Relaxed structures from a DFT study of B on In's site at the I1 stacking fault on (0001) in InN (P63mc)

They can include metastable forms and reference structures, such as a clean host or a free molecule. Learned potentials proposed many of the starting structures, and made any amorphous part.

A guest at one site (BIn107N108), relaxed in r2SCAN:
216
Lattice="10.6427 -6.1446 0 0 12.2892 0 -1.7738 1.0241 25.7689" pbc="T T T"
N 3.547 0.074 1.986
N 8.875 -3.051 2.145
N 5.32 -3.043 2.136
N -0.002 0.022 2.143
N 7.096 0.022 2.143
N 1.796 3.09 2.083
N 5.299 3.09 2.082
N 8.862 3.093 2.145
N 1.774 9.247 2.136
N -0.001 6.168 2.157
N 3.547 6.174 2.156
N 7.095 6.167 2.157
In 7.094 -4.067 2.837
In 1.803 -0.978 2.78
In 5.292 -0.978 2.78
In 8.865 -1.003 2.841
In 0.016 2.074 2.815
In 3.547 2.066 2.828
In 7.079 2.074 2.814
In 1.776 5.134 2.823
In 5.319 5.133 2.823
In 8.872 5.141 2.841
In 0.001 8.222 2.837
In 3.547 8.224 2.837
N 7.094 -4.079 5.007
N 1.787 -1.001 4.964
N 5.308 -1.001 4.964
N 8.866 -1.009 5.01
N 0.007 2.067 4.99
N 3.548 2.062 4.995
N 7.087 2.067 4.989
N 1.774 5.13 4.996
N 5.321 5.13 4.996
N 8.871 5.136 5.011
N 0 8.211 5.008
N 3.547 8.21 5.006
In 8.873 -3.06 5.697
In 5.32 -3.046 5.689
In 0.011 0.014 5.683
In 3.547 0.014 5.702
In 7.084 0.015 5.683
In 1.775 3.086 5.702
In 5.32 3.086 5.703
In 8.863 3.084 5.697
In 0.001 6.16 5.697
In 3.548 6.159 5.694
In 7.093 6.159 5.697
In 1.774 9.244 5.689
N 5.322 -3.062 7.863
N 8.87 -3.068 7.87
N 0.003 0.004 7.86
N 3.548 0.005 7.871
N 7.091 0.005 7.859
N 1.775 3.077 7.872
N 5.32 3.077 7.874
N 8.865 3.075 7.87
N 7.093 6.149 7.869
N 0 6.15 7.87
N 3.548 6.151 7.867
N 1.773 9.227 7.864
In 7.093 -4.091 8.565
In 1.773 -1.019 8.572
In 5.323 -1.019 8.572
In 8.866 -1.018 8.563
In 7.094 2.049 8.57
In 0 2.05 8.566
In 3.548 2.052 8.572
In 1.774 5.127 8.568
In 5.321 5.127 8.571
In 8.869 5.125 8.563
In 0.001 8.2 8.565
In 3.548 8.201 8.562
N 5.325 -1.031 10.744
N 8.868 -1.028 10.738
N 0 2.041 10.738
N 3.548 2.042 10.742
N 7.094 2.039 10.742
N 1.774 5.117 10.74
N 5.321 5.116 10.743
N 8.866 5.113 10.738
N -0.001 8.19 10.739
N 3.549 8.189 10.737
N 7.095 8.185 10.739
N 1.774 11.259 10.744
In 8.868 -3.078 11.437
In 3.55 -0.007 11.443
In 1.773 3.067 11.438
In 5.321 3.066 11.442
In 8.866 3.065 11.444
In -0.001 6.141 11.441
In 3.546 6.141 11.443
In 7.095 6.138 11.448
In 1.774 9.209 11.444
In 5.324 9.208 11.446
In -0.004 12.282 11.441
In 7.096 -0.008 11.452
N 8.87 -3.089 13.615
N 3.554 -0.018 13.62
N 7.096 -0.019 13.633
N 1.773 3.055 13.615
N 5.32 3.055 13.618
N 8.862 3.051 13.625
N 0.001 6.129 13.62
N 3.545 6.129 13.621
N 7.094 6.126 13.631
N 1.774 9.194 13.625
N 5.328 9.195 13.626
N -0.007 12.271 13.619
In 7.101 -2.071 14.336
In 1.773 1.003 14.31
In 5.323 1.012 14.333
In 8.874 1.003 14.336
In -0.001 4.079 14.32
In 3.547 4.079 14.321
In 7.089 4.075 14.335
In 1.773 7.146 14.339
In 5.316 7.146 14.336
In 8.867 7.157 14.331
In -0.004 10.221 14.32
In 3.551 10.22 14.321
N 7.111 -2.084 16.513
N 1.773 0.988 16.474
N 5.323 1.011 16.508
N 8.88 0.987 16.512
N 0.006 4.067 16.488
N 3.54 4.067 16.489
N 7.078 4.061 16.513
N 1.773 7.13 16.518
N 5.309 7.131 16.512
N 8.866 7.156 16.506
N -0.008 10.208 16.49
N 3.555 10.207 16.491
In 8.895 -3.089 17.231
In 3.545 -0.029 17.183
In 7.093 -0.029 17.194
In 1.773 3.03 17.178
In 8.861 3.041 17.196
In 5.294 3.056 17.231
In 0.004 6.096 17.224
In 3.542 6.096 17.224
In 7.097 6.116 17.194
In 1.773 9.191 17.181
In 5.329 9.185 17.196
In 0.001 12.26 17.182
N 3.554 -0.042 19.34
N 1.773 2.989 19.328
N -0.007 12.247 19.339
N 8.941 -3.079 19.425
N 7.094 -0.038 19.364
N 8.842 3.028 19.369
N 5.249 3.066 19.425
N 0.014 6.066 19.411
N 3.533 6.066 19.411
N 7.096 6.107 19.364
N 1.773 9.193 19.351
N 5.347 9.172 19.369
In 5.313 0.988 20.044
In 8.877 7.132 20.044
In 1.773 7.154 20.049
In -0.015 10.209 20.043
In 3.562 10.209 20.043
In 7.128 -2.087 20.066
In 1.773 0.963 20.102
In 8.875 0.974 20.051
In 7.062 4.058 20.066
In 5.315 7.118 20.051
In 0.111 4.024 20.17
In 3.436 4.024 20.17
N 7.21 -2.1 22.24
N 1.774 0.947 22.21
N 5.322 1.003 22.21
N 8.89 0.954 22.221
N 6.979 4.044 22.239
N 5.299 7.099 22.221
N 8.867 7.148 22.21
N 1.773 7.191 22.21
N -0.054 10.188 22.208
N 3.6 10.188 22.208
N 0.434 3.976 22.422
N 3.113 3.976 22.422
In 9.04 -3.113 22.922
In 3.522 -0.019 22.855
In 7.094 -0.033 22.903
In 5.149 3.031 22.921
In 8.814 3.03 22.894
In 0.049 6.138 22.92
In 3.498 6.138 22.92
In 7.096 6.112 22.903
In 1.773 9.239 22.883
In 5.376 9.175 22.894
In 0.025 12.27 22.855
B 1.774 3.596 23.094
N 1.773 3.248 24.599
N -0.005 0.035 25.034
N 3.552 0.035 25.034
N 8.894 -3.057 25.07
N 5.332 -3.05 25.061
N 7.099 0.015 25.067
N 5.296 3.087 25.07
N 8.858 3.095 25.061
N 0.002 6.191 25.075
N 3.545 6.191 25.075
N 7.091 6.16 25.067
N 1.773 9.254 25.052
In 1.773 1.139 25.527
In 8.869 -5.111 25.746
In 3.548 -2.011 25.733
In 7.111 -2.035 25.745
In 5.321 1.033 25.746
In 0.035 4.125 25.676
In 3.512 4.125 25.676
In 7.079 4.11 25.745
In -0.001 10.278 25.733
In 8.864 1.05 25.759
In 1.773 7.218 25.763
In 5.326 7.194 25.759

A guest at one site (BIn107N108), relaxed in r2SCAN:
216
Lattice="10.6427 -6.1446 0 0 12.2892 0 -1.7738 1.0241 25.7689" pbc="T T T"
N 5.322 -3.068 2.138
N 8.875 -3.076 2.138
N 3.549 0.031 2.055
N 7.099 -0.003 2.143
N 1.803 3.055 2.056
N 5.295 3.055 2.056
N 8.865 3.068 2.138
N 0.006 6.14 2.138
N 3.549 6.146 2.143
N 7.092 6.14 2.138
N 1.775 9.221 2.138
N -0.001 12.286 2.143
In 7.096 -4.098 2.829
In 1.791 -1.011 2.803
In 5.307 -1.011 2.803
In 8.873 -1.027 2.832
In 3.549 2.047 2.835
In 0.022 2.054 2.803
In 7.076 2.054 2.803
In 1.779 5.098 2.803
In 5.318 5.098 2.803
In 8.868 5.118 2.832
In 0.001 8.192 2.829
In 3.549 8.194 2.832
N 7.096 -4.098 5.002
N 1.783 -1.02 4.982
N 5.315 -1.02 4.982
N 8.87 -1.025 5.004
N 3.55 2.047 5.001
N 0.009 2.051 4.983
N 7.088 2.051 4.982
N 1.776 5.111 4.983
N 5.322 5.11 4.982
N 8.871 5.119 5.004
N 0.001 8.192 5.002
N 3.549 8.191 5.004
In 5.323 -3.068 5.691
In 8.875 -3.076 5.691
In 0.006 0.001 5.684
In 3.549 -0.002 5.702
In 7.091 0.002 5.684
In 1.775 3.071 5.701
In 5.324 3.071 5.702
In 8.865 3.068 5.691
In 0.006 6.141 5.691
In 3.549 6.138 5.684
In 7.092 6.141 5.69
In 1.775 9.221 5.69
N 5.323 -3.071 7.866
N 8.871 -3.075 7.867
N 0.002 -0.002 7.862
N 3.549 -0.002 7.874
N 7.095 0 7.861
N 1.776 3.071 7.872
N 5.324 3.071 7.874
N 8.868 3.069 7.866
N 0.003 6.144 7.867
N 3.55 6.143 7.862
N 7.094 6.142 7.866
N 1.775 9.218 7.866
In 5.326 -1.025 8.57
In 8.869 -1.025 8.562
In 0 2.045 8.566
In 3.55 2.047 8.57
In 7.098 2.044 8.57
In 1.776 5.121 8.566
In 5.322 5.121 8.57
In 8.869 5.119 8.562
In 0.002 8.193 8.564
In 3.549 8.193 8.562
In 7.095 8.19 8.564
In 1.774 11.264 8.57
N 1.775 -1.025 10.745
N 5.327 -1.026 10.745
N 8.87 -1.025 10.739
N 0 2.046 10.739
N 3.55 2.046 10.742
N 7.099 2.044 10.745
N 1.776 5.121 10.739
N 5.323 5.12 10.745
N 8.867 5.118 10.739
N 0.002 8.195 10.74
N 3.548 8.195 10.739
N 7.094 8.189 10.74
In 8.868 -3.075 11.439
In 3.552 -0.002 11.442
In 1.775 3.071 11.436
In 5.325 3.069 11.442
In 8.871 3.072 11.447
In 0.001 6.146 11.439
In 3.548 6.147 11.441
In 5.323 9.215 11.447
In -0.002 12.287 11.441
In 7.098 -0.002 11.453
In 7.096 6.143 11.45
In 1.775 9.216 11.45
N 5.323 -3.074 13.63
N 8.867 -3.077 13.618
N 3.554 -0.002 13.621
N 7.097 -0.002 13.637
N 1.775 3.071 13.615
N 5.326 3.067 13.621
N 8.871 3.071 13.63
N 0.003 6.148 13.618
N 3.547 6.148 13.62
N 7.096 6.143 13.635
N 1.775 9.216 13.635
N -0.004 12.287 13.62
In 8.872 -5.12 14.339
In 7.099 -2.054 14.336
In 3.551 -2.046 14.336
In 1.775 1.019 14.312
In 5.32 1.024 14.34
In 8.875 1.023 14.336
In -0.003 4.097 14.311
In 3.552 4.097 14.312
In 7.094 4.092 14.336
In 1.774 7.164 14.339
In 5.318 7.166 14.336
In 0 10.244 14.336
N 8.877 -5.118 16.518
N 7.104 -2.057 16.513
N 3.551 -2.04 16.513
N 1.775 1.02 16.478
N 5.315 1.027 16.519
N 8.88 1.02 16.513
N -0.002 4.097 16.477
N 3.551 4.096 16.478
N 7.089 4.088 16.513
N 1.775 7.159 16.518
N 5.312 7.164 16.513
N -0.001 10.25 16.513
In 5.323 -3.074 17.206
In 8.889 -3.065 17.219
In 0.018 0.011 17.219
In 3.532 0.011 17.219
In 7.097 -0.002 17.194
In 1.775 3.071 17.152
In 5.304 3.079 17.219
In 8.87 3.071 17.206
In 0.003 6.123 17.219
In 3.546 6.123 17.219
In 7.096 6.143 17.194
In 1.775 9.216 17.194
N 1.775 3.071 19.291
N 5.323 -3.074 19.384
N 8.916 -3.058 19.402
N 0.038 0.031 19.402
N 3.512 0.03 19.402
N 7.101 -0.004 19.365
N 5.277 3.087 19.402
N 8.87 3.071 19.384
N 0.01 6.095 19.402
N 3.54 6.095 19.402
N 7.092 6.141 19.365
N 1.775 9.22 19.365
In 5.326 1.021 20.048
In 1.775 7.171 20.048
In 8.867 7.165 20.048
In 7.117 -2.056 20.061
In 3.544 -2.029 20.061
In 8.886 1.008 20.061
In 7.076 4.089 20.061
In 5.307 7.152 20.061
In 0.006 10.261 20.061
In 1.775 1.116 20.153
In 0.082 4.048 20.153
In 3.468 4.048 20.153
N 7.171 -2.081 22.232
N 3.539 -1.97 22.232
N 5.339 1.013 22.209
N 8.935 0.974 22.232
N 7.022 4.063 22.232
N 5.258 7.119 22.232
N 1.775 7.186 22.209
N 8.854 7.158 22.209
N 0.011 10.32 22.232
N 1.775 1.474 22.364
N 0.392 3.87 22.364
N 3.158 3.869 22.364
In 5.323 -3.074 22.889
In 9.001 -3.095 22.898
In 7.115 -0.012 22.899
In 0.049 0.123 22.898
In 3.502 0.122 22.897
In 5.192 3.05 22.898
B 1.776 3.072 22.924
In 8.87 3.071 22.889
In 0.085 6.041 22.898
In 3.465 6.041 22.898
In 7.078 6.133 22.9
In 1.775 9.237 22.899
N 1.775 3.071 24.594
N 5.323 -3.074 25.054
N 8.886 -3.08 25.055
N 0.003 0.015 25.055
N 3.547 0.015 25.054
N 7.103 -0.005 25.062
N 5.308 3.064 25.055
N 8.87 3.071 25.054
N 0.015 6.134 25.055
N 3.535 6.134 25.055
N 7.09 6.14 25.062
N 1.775 9.223 25.062
In 1.775 1.101 25.63
In 0.069 4.056 25.63
In 3.481 4.056 25.63
In 7.11 -2.057 25.736
In 3.549 -2.034 25.736
In 5.33 1.018 25.746
In 7.083 4.087 25.736
In -1.759 7.16 25.736
In 1.775 7.176 25.746
In 5.309 7.16 25.736
In 8.862 7.163 25.746
In 0.001 10.256 25.736

A guest at one site (BIn107N108), relaxed in r2SCAN:
216
Lattice="10.6427 -6.1446 0 0 12.2892 0 -1.7738 1.0241 25.7689" pbc="T T T"
In 8.921 -3.241 0.014
In 3.518 0.04 0.012
In 1.794 3.027 0.013
In 1.654 9.346 0.014
B 0.454 0.262 0.187
N 0.153 0.088 1.691
N 5.355 3.092 2.145
N 8.903 3.086 2.126
N 7.124 6.167 2.126
N 5.334 -3.061 2.159
N 8.896 -3.086 2.162
N 3.588 0.026 2.168
N 7.121 0.003 2.154
N 1.816 3.094 2.168
N 0.016 6.15 2.159
N 3.563 6.165 2.154
N 1.775 9.247 2.162
In 8.97 5.179 2.618
In 7.105 -4.092 2.838
In 1.782 -0.979 2.768
In 8.89 -1.031 2.837
In 0.044 2.033 2.768
In 7.129 2.067 2.825
In 5.354 5.14 2.825
In 0.009 8.199 2.838
In 3.553 8.214 2.837
In 5.347 -1.015 2.852
In 3.592 2.074 2.855
In 1.795 5.138 2.852
N 8.934 5.158 4.847
N 1.779 -0.996 4.944
N 0.027 2.038 4.944
N 7.114 -4.084 5.004
N 5.342 -1.013 5.018
N 8.891 -1.019 5.007
N 3.573 2.063 5.017
N 7.121 2.064 4.997
N 1.794 5.133 5.018
N 5.348 5.135 4.997
N 0.021 8.203 5.004
N 3.563 8.209 5.007
In 8.895 3.121 5.641
In 7.15 6.142 5.641
In 5.341 -3.065 5.703
In 8.9 -3.073 5.675
In 0.016 0.009 5.689
In 3.558 0.009 5.684
In 7.12 0.016 5.698
In 1.787 3.077 5.684
In 5.349 3.088 5.698
In 0.017 6.158 5.702
In 3.574 6.158 5.698
In 1.789 9.244 5.675
N 8.883 3.095 7.825
N 7.121 6.145 7.826
N 5.335 -3.067 7.872
N 8.888 -3.07 7.85
N 0.012 0.006 7.855
N 3.555 0.005 7.857
N 7.11 0.01 7.868
N 1.782 3.076 7.857
N 5.335 3.081 7.868
N 0.012 6.154 7.871
N 3.563 6.153 7.869
N 1.786 9.233 7.85
In 7.113 -4.099 8.544
In 7.117 2.062 8.55
In 0.007 8.21 8.545
In 1.785 -1.016 8.564
In 5.333 -1.015 8.558
In 8.882 -1.022 8.558
In 0.013 2.053 8.563
In 3.559 2.055 8.555
In 1.787 5.126 8.558
In 5.344 5.133 8.55
In 8.881 5.127 8.562
In 3.555 8.203 8.558
N 7.1 -4.097 10.721
N 1.777 -1.021 10.734
N 5.325 -1.02 10.731
N 8.872 -1.024 10.73
N 0.004 2.049 10.733
N 3.551 2.05 10.729
N 7.103 2.053 10.724
N 1.777 5.121 10.731
N 5.328 5.125 10.725
N 8.873 5.123 10.732
N 0.003 8.198 10.721
N 3.549 8.195 10.731
In 5.325 -3.071 11.425
In 8.87 -3.072 11.431
In 0.004 0.002 11.436
In 3.551 0.002 11.436
In 7.1 0.005 11.429
In 1.778 3.074 11.433
In 5.326 3.075 11.427
In 8.874 3.073 11.434
In 0.003 6.149 11.427
In 3.551 6.146 11.43
In 7.098 6.147 11.434
In 1.776 9.218 11.433
N 8.862 -3.075 13.609
N 3.541 -0.005 13.614
N 7.09 -0.001 13.609
N 1.767 3.068 13.61
N 5.314 3.066 13.609
N 8.864 3.066 13.612
N -0.008 6.142 13.609
N 3.539 6.14 13.611
N 7.088 6.14 13.612
N 1.768 9.213 13.612
N 5.314 9.215 13.606
N -0.005 12.285 13.613
In 7.087 -2.051 14.311
In 1.767 1.021 14.318
In 5.315 1.018 14.318
In 8.862 1.018 14.323
In -0.006 4.093 14.314
In 3.539 4.091 14.317
In 7.088 4.089 14.313
In 1.764 7.165 14.318
In 5.312 7.167 14.312
In 8.862 7.165 14.313
In -0.007 10.236 14.316
In 3.54 10.236 14.321
N 7.08 -2.058 16.483
N 1.758 1.017 16.49
N 5.305 1.007 16.493
N 8.852 1.013 16.498
N -0.014 4.086 16.487
N 3.527 4.084 16.491
N 7.081 4.081 16.485
N 1.751 7.163 16.493
N 5.301 7.165 16.484
N 8.853 7.16 16.483
N -0.016 10.233 16.486
N 3.53 10.232 16.498
In 8.853 -3.081 17.182
In 3.526 -0.008 17.197
In 7.079 -0.017 17.197
In 1.753 3.061 17.2
In 5.305 3.059 17.181
In 8.858 3.064 17.193
In -0.017 6.129 17.197
In 3.528 6.137 17.181
In 7.076 6.134 17.17
In 1.752 9.211 17.197
In 5.31 9.212 17.193
In -0.016 12.28 17.183
N 8.847 -3.092 19.35
N 7.063 6.126 19.335
N 3.509 -0.009 19.373
N 7.073 -0.032 19.374
N 5.296 3.049 19.352
N 1.74 3.053 19.379
N 8.859 3.064 19.368
N -0.027 6.116 19.373
N 3.515 6.135 19.351
N 1.735 9.213 19.374
N 5.309 9.213 19.368
N -0.029 12.28 19.351
In 3.525 4.084 20.043
In 7.069 4.083 20.044
In 8.832 7.148 20.039
In 5.297 7.152 20.044
In 7.094 -2.08 20.092
In 1.729 1.004 20.085
In 5.297 1.002 20.057
In 8.843 1.011 20.055
In -0.04 4.068 20.085
In 1.743 7.159 20.057
In 3.524 10.225 20.055
In -0.028 10.255 20.092
N 5.296 0.979 22.23
N 8.836 1.007 22.226
N 3.527 4.085 22.212
N 7.062 4.069 22.201
N 8.797 7.127 22.189
N 1.722 7.169 22.23
N 5.282 7.154 22.201
N 3.516 10.221 22.226
N 7.126 -2.114 22.286
N 1.699 0.997 22.273
N -0.061 4.045 22.273
N -0.042 10.3 22.286
In 3.502 -0.019 22.912
In 7.079 -0.047 22.927
In 5.301 3.043 22.904
In 1.762 3.065 22.91
In 8.834 3.062 22.905
In -0.04 6.114 22.912
In 3.513 6.142 22.904
In 1.725 9.226 22.927
In 5.295 9.192 22.905
In 8.863 -3.204 23.032
In 7.043 6.115 22.964
In -0.118 12.35 23.031
N 7.109 -0.125 25.101
N 3.478 -0.015 25.082
N 5.304 3 25.069
N 1.795 3.084 25.071
N 8.853 3.062 25.071
N -0.048 6.092 25.082
N 7.031 6.107 25.072
N 3.476 6.165 25.069
N 5.304 9.208 25.071
N 1.672 9.291 25.101
N -0.32 0.317 25.284
N -1.659 2.637 25.284
In 3.569 4.108 25.744
In 7.067 4.11 25.716
In 5.319 7.138 25.716
In 5.313 0.956 25.755
In 8.841 1.01 25.764
In 1.711 7.196 25.755
In 3.521 10.224 25.764

A guest at one site (BIn107N108), relaxed in r2SCAN:
216
Lattice="10.6427 -6.1446 0 0 12.2892 0 -1.7738 1.0241 25.7689" pbc="T T T"
B -0.001 12.287 0.016
N 0 12.287 1.686
N 8.87 -3.091 2.147
N 3.532 0.005 2.147
N 7.095 -0.002 2.147
N 1.772 3.053 2.147
N 8.882 3.08 2.147
N 3.547 6.142 2.147
N 7.11 6.149 2.147
N 1.76 9.224 2.147
N 5.327 3.074 2.154
N 0 6.135 2.154
N 5.314 9.218 2.154
In 0 1.968 2.722
In 8.936 5.157 2.723
In 1.706 11.302 2.722
In 5.307 -1.018 2.828
In 8.869 -1.042 2.828
In 3.555 2.051 2.839
In 7.109 2.054 2.828
In 1.774 5.102 2.828
In 5.335 5.126 2.828
In 0 8.182 2.839
In 3.534 8.198 2.828
In 7.087 8.195 2.839
N 0 2.014 4.917
N 8.897 5.135 4.917
N 1.746 11.279 4.917
N 5.316 -1.024 4.999
N 8.869 -1.032 4.999
N 3.55 2.048 5.004
N 7.1 2.049 4.999
N 1.773 5.113 4.999
N 5.326 5.121 4.999
N 0 8.188 5.004
N 3.543 8.194 4.999
N 7.092 8.192 5.004
In 8.885 -3.089 5.664
In 3.527 -0.009 5.664
In 7.095 -0.002 5.69
In 1.757 3.056 5.664
In 5.323 3.071 5.693
In 8.873 3.091 5.664
In 0 6.14 5.693
In 3.547 6.142 5.69
In 7.115 6.136 5.664
In 1.769 9.236 5.664
In 5.319 9.216 5.693
In 0 12.287 5.696
N 8.877 -3.079 7.844
N 3.539 -0.007 7.843
N 1.766 3.065 7.843
N 8.869 3.079 7.843
N 7.103 6.138 7.844
N 1.773 9.224 7.843
N 7.095 -0.002 7.863
N 5.32 3.07 7.865
N 0 6.143 7.865
N 3.547 6.142 7.863
N 5.321 9.215 7.865
N 0 12.287 7.862
In 3.542 2.043 8.545
In 0 8.197 8.545
In 7.1 8.188 8.545
In 5.317 -1.023 8.552
In 8.869 -1.031 8.552
In 0 2.046 8.563
In 7.1 2.049 8.552
In 1.773 5.113 8.552
In 5.326 5.121 8.552
In 8.869 5.118 8.563
In 3.542 8.193 8.552
In 1.774 11.263 8.564
N 5.32 -1.024 10.727
N 8.868 -1.027 10.727
N 0 2.046 10.734
N 3.546 2.044 10.723
N 7.097 2.048 10.727
N 1.773 5.116 10.727
N 5.322 5.12 10.727
N 8.87 5.119 10.734
N 0.001 8.193 10.723
N 3.545 8.19 10.727
N 7.096 8.19 10.722
N 1.775 11.263 10.735
In 8.867 -3.074 11.431
In 3.549 -0.001 11.435
In 7.095 -0.001 11.429
In 1.776 3.07 11.432
In 5.32 3.07 11.426
In 8.87 3.068 11.432
In 0 6.144 11.426
In 3.546 6.141 11.429
In 7.094 6.144 11.431
In 1.774 9.213 11.435
In 5.32 9.215 11.424
In 0.001 12.287 11.436
N 8.868 -3.072 13.611
N 3.549 -0.003 13.615
N 7.095 0 13.611
N 1.776 3.071 13.611
N 5.319 3.069 13.61
N 8.869 3.067 13.611
N -0.001 6.145 13.61
N 3.545 6.141 13.611
N 7.093 6.142 13.611
N 1.775 9.214 13.615
N 5.319 9.216 13.606
N 0.002 12.286 13.615
In 7.091 -2.049 14.312
In 1.776 1.024 14.316
In 5.322 1.023 14.321
In 8.869 1.021 14.323
In 0.002 4.096 14.312
In 3.548 4.095 14.323
In 7.094 4.091 14.312
In 1.773 7.165 14.321
In 5.318 7.169 14.312
In 8.868 7.167 14.311
In -0.001 10.235 14.316
In 3.548 10.238 14.323
N 7.089 -2.049 16.486
N 1.777 1.026 16.489
N 5.321 1.022 16.498
N 8.869 1.021 16.502
N 0.004 4.095 16.486
N 3.548 4.094 16.502
N 7.096 4.089 16.486
N 1.773 7.166 16.498
N 5.317 7.17 16.486
N 8.868 7.167 16.484
N -0.002 10.234 16.489
N 3.547 10.239 16.502
In 8.868 -3.07 17.172
In 3.545 0.001 17.197
In 7.093 -0.006 17.197
In 1.771 3.069 17.2
In 5.325 3.071 17.197
In 8.868 3.073 17.2
In 0.001 6.138 17.197
In 3.55 6.146 17.197
In 7.091 6.14 17.172
In 1.769 9.215 17.197
In 5.324 9.213 17.2
In 0.003 12.285 17.173
N 8.869 -3.071 19.338
N 7.092 6.141 19.338
N 0.002 12.285 19.339
N 3.54 0.005 19.374
N 7.092 -0.012 19.374
N 1.766 3.066 19.38
N 5.331 3.073 19.374
N 8.868 3.078 19.38
N 0.002 6.132 19.374
N 3.555 6.15 19.374
N 1.764 9.217 19.374
N 5.328 9.21 19.38
In 8.868 7.167 20.013
In 7.111 -2.063 20.08
In 1.755 1.014 20.08
In 5.321 1.022 20.067
In 8.868 1.021 20.055
In -0.017 4.082 20.081
In 3.548 4.095 20.055
In 7.097 4.115 20.081
In 1.773 7.166 20.067
In 5.34 7.158 20.081
In 3.547 10.239 20.055
In -0.003 10.259 20.08
N 5.321 1.022 22.245
N 8.868 1.017 22.226
N 3.551 4.097 22.226
N 1.773 7.166 22.245
N 8.868 7.167 22.152
N 3.543 10.241 22.226
N 7.132 -2.082 22.263
N 1.727 1.006 22.263
N -0.037 4.062 22.263
N 7.104 4.142 22.263
N 5.367 7.15 22.263
N -0.01 10.286 22.263
In 3.527 0.004 22.923
In 7.1 -0.023 22.923
In 1.777 3.072 22.909
In 5.337 3.085 22.923
In 8.869 3.066 22.909
In -0.005 6.121 22.923
In 3.568 6.149 22.923
In 1.758 9.229 22.923
In 5.318 9.217 22.909
In 8.868 -3.168 23.014
In 7.176 6.189 23.014
In -0.081 12.334 23.014
N 7.105 -0.082 25.093
N 3.473 0.029 25.093
N 1.79 3.08 25.07
N 5.386 3.119 25.093
N 8.869 3.051 25.07
N -0.01 6.062 25.093
N 3.622 6.174 25.093
N 5.305 9.224 25.07
N 1.709 9.263 25.093
N 8.868 -3.526 25.225
N 7.486 6.368 25.225
N -0.391 12.512 25.224
In 7.142 -2.174 25.759
In 1.642 1.043 25.759
In 5.321 1.022 25.751
In -0.048 3.97 25.759
In 3.566 4.105 25.761
In 7.179 4.197 25.759
In -1.774 7.145 25.761
In 1.773 7.166 25.751
In 5.452 7.188 25.759
In 3.529 10.249 25.761
In -0.084 10.342 25.759
